Relaxed structures from a DFT study of the gas-phase oxidative addition Pt(CH3)2 + NH3 → PtH(CH3)2(NH2)

They can include metastable forms and fragments. Learned potentials proposed many of the starting structures.

A free molecule (2 C, 9 H, 1 N and 1 Pt atoms, singlet), relaxed in ωB97X-D3(BJ):
13
pbc="F F F"
Pt -0.632 -0.298 -0.011
C -0.815 1.633 -0.687
H -1.869 1.829 -0.957
H -0.195 1.931 -1.545
H -0.549 2.269 0.175
C 1.357 -0.445 -0.208
H 1.793 -0.463 0.801
H 1.733 0.418 -0.774
H 1.583 -1.381 -0.738
H -0.677 -0.24 -1.549
N -0.585 -1.463 1.57
H 0.249 -1.823 2.011
H -1.393 -1.966 1.912

The reactants' complex (2 C, 9 H, 1 N and 1 Pt atoms, singlet), relaxed in ωB97X-D3(BJ):
13
pbc="F F F"
Pt -0.479 -0.433 -0.212
C 0.695 -1.652 -1.295
H 1.197 -1.134 -2.131
H 0.058 -2.448 -1.737
H 1.472 -2.153 -0.69
C 1.036 0.74 0.326
H 1.117 0.747 1.429
H 1.992 0.394 -0.093
H 0.845 1.768 -0.033
N -1.827 0.871 0.959
H -1.279 1.631 1.349
H -2.563 1.286 0.394
H -2.265 0.382 1.734
